Relaxed structures from a DFT study of NH adsorbed on Ni(111)

They can include metastable forms and reference structures, such as a clean host or a free molecule. Learned potentials proposed many of the starting structures, and made any amorphous part.

A slab (HNNi64, net moment 39 μB), relaxed in rev-vdW-DF2 with the first 32 atoms held:
66
Lattice="9.8909 0 0 -4.9455 8.5658 0 0 0 22.5" pbc="T T F"
Ni 0 0 6
Ni 2.473 0 6
Ni 4.946 0 6
Ni 7.418 0 6
Ni -1.236 2.141 6
Ni 1.236 2.141 6
Ni 3.709 2.141 6
Ni 6.182 2.141 6
Ni -2.473 4.283 6
Ni 0 4.283 6
Ni 2.473 4.283 6
Ni 4.946 4.283 6
Ni -3.709 6.424 6
Ni -1.236 6.424 6
Ni 1.236 6.424 6
Ni 3.709 6.424 6
Ni 0 1.428 8.019
Ni 2.473 1.428 8.019
Ni 4.946 1.428 8.019
Ni 7.418 1.428 8.019
Ni -1.236 3.569 8.019
Ni 1.236 3.569 8.019
Ni 3.709 3.569 8.019
Ni 6.182 3.569 8.019
Ni -2.473 5.71 8.019
Ni 0 5.71 8.019
Ni 2.473 5.71 8.019
Ni 4.946 5.71 8.019
Ni -3.709 7.852 8.019
Ni -1.236 7.852 8.019
Ni 1.236 7.852 8.019
Ni 3.709 7.852 8.019
Ni 1.243 0.707 10.029
Ni 3.713 0.711 10.028
Ni 6.185 0.711 10.027
Ni 8.657 0.708 10.028
Ni 0.006 2.852 10.031
Ni 2.482 2.853 10.029
Ni 4.951 2.864 10.046
Ni 7.42 2.852 10.028
Ni -1.233 4.997 10.028
Ni 1.243 4.997 10.028
Ni 3.716 4.996 10.037
Ni 6.185 4.995 10.036
Ni -2.478 7.129 10.046
Ni 0.004 7.137 10.027
Ni 2.487 7.13 10.047
Ni 4.949 7.132 10.037
Ni 0.004 0.04 12.021
Ni 2.484 0.001 12.025
Ni 7.416 0.002 12.024
Ni -1.229 2.138 12.028
Ni 1.244 2.137 12.03
Ni 3.714 2.131 12.025
Ni 6.191 2.13 12.024
Ni -2.427 4.257 12.022
Ni 0.007 4.278 12.028
Ni 2.44 4.259 12.021
Ni -1.222 6.422 12.024
Ni 1.233 6.426 12.024
Ni 0.005 8.563 12.029
Ni 4.952 4.238 12.123
Ni -3.667 6.441 12.123
Ni 3.68 6.441 12.125
N 4.956 5.704 13.21
H 4.965 5.699 14.236

A slab (HNNi64, net moment 39 μB), relaxed in rev-vdW-DF2 with the first 32 atoms held:
66
Lattice="9.8909 0 0 -4.9455 8.5658 0 0 0 22.5" pbc="T T F"
Ni 0 0 6
Ni 2.473 0 6
Ni 4.946 0 6
Ni 7.418 0 6
Ni -1.236 2.141 6
Ni 1.236 2.141 6
Ni 3.709 2.141 6
Ni 6.182 2.141 6
Ni -2.473 4.283 6
Ni 0 4.283 6
Ni 2.473 4.283 6
Ni 4.946 4.283 6
Ni -3.709 6.424 6
Ni -1.236 6.424 6
Ni 1.236 6.424 6
Ni 3.709 6.424 6
Ni 0 1.428 8.019
Ni 2.473 1.428 8.019
Ni 4.946 1.428 8.019
Ni 7.418 1.428 8.019
Ni -1.236 3.569 8.019
Ni 1.236 3.569 8.019
Ni 3.709 3.569 8.019
Ni 6.182 3.569 8.019
Ni -2.473 5.71 8.019
Ni 0 5.71 8.019
Ni 2.473 5.71 8.019
Ni 4.946 5.71 8.019
Ni -3.709 7.852 8.019
Ni -1.236 7.852 8.019
Ni 1.236 7.852 8.019
Ni 3.709 7.852 8.019
Ni 1.242 0.721 10.043
Ni 3.713 0.711 10.03
Ni 6.189 0.712 10.03
Ni 8.66 0.721 10.043
Ni 2.469 2.847 10.043
Ni 7.43 2.849 10.043
Ni 0.005 2.853 10.016
Ni 4.951 2.853 10.031
Ni -1.225 4.989 10.043
Ni 1.233 4.988 10.043
Ni 3.711 4.992 10.024
Ni 6.188 4.993 10.024
Ni -2.468 7.135 10.031
Ni 0.005 7.133 10.03
Ni 2.478 7.135 10.03
Ni 4.95 7.139 10.024
Ni 3.726 2.131 12.028
Ni 6.179 2.135 12.028
Ni 2.515 4.297 12.018
Ni 4.951 4.28 12.025
Ni 7.388 4.3 12.019
Ni -3.704 6.421 12.025
Ni -1.232 6.431 12.028
Ni 1.245 6.43 12.028
Ni 3.715 6.421 12.025
Ni 4.954 8.522 12.018
Ni -2.455 8.556 12.028
Ni 0.008 8.561 12.032
Ni 2.472 8.555 12.028
Ni 1.281 2.116 12.129
Ni 8.627 2.118 12.124
Ni 0.006 4.319 12.124
N 0.005 2.853 13.213
H -0.003 2.857 14.239
